Relaxed crystal structures

YMnGaO5 (Pbam), relaxed in r2SCAN:
{"group": "Pbam", "cell": {"a": 7.271, "b": 8.46, "c": 5.66}, "sites": [["Y", "4g", 0.1343, 0.3309, 0], ["Mn", "4e", 0, 0, 0.2515], ["Ga", "4h", 0.1084, 0.6459, 0.5], ["O", "4f", 0, 0.5, 0.2717], ["O", "4g", 0.1602, 0.0568, 0], ["O", "4h", 0.1506, 0.0694, 0.5], ["O", "8i", 0.1058, 0.7952, 0.244]]}
